Relaxed point defects in Er9Nd5Pt6 (Cm)

Each is one defect in a periodic cell, named by the atoms that it adds and removes. Nearby atoms may have rearranged, and its site needn't be the most stable one. Unless it was free, the lattice is the bulk crystal's, which may come from another functional.

One interstitial H atom (Er9HNd5Pt6, net moment 3.1 μB), relaxed in r2SCAN with the lattice free:
21
Lattice="-0.0311 -9.8765 0.0812 -8.5994 14.7878 -0.1201 -8.5871 14.84 -6.4588" pbc="T T T"
Er -11.442 9.925 -6.172
Er -13.194 12.956 -6.057
Er -13.288 16.79 -6.115
Er -16.469 24.646 -6.136
Er -15.02 19.688 -4.986
H -11.84 11.684 -4.934
Nd -9.682 6.893 -4.796
Nd -9.785 12.866 -4.831
Pt -6.822 7.707 -4.465
Pt -11.957 14.985 -4.522
Pt -6.964 2.124 -4.419
Er -5.731 9.874 -3.028
Er -4.008 6.738 -2.895
Er -3.957 3.037 -2.817
Er -9.284 9.856 -2.848
Nd -7.521 12.849 -1.687
Nd -2.284 0.031 -1.577
Nd -7.45 6.807 -1.637
Pt -10.336 11.968 -1.43
Pt -10.231 7.8 -1.291
Pt -5.253 4.848 -1.134
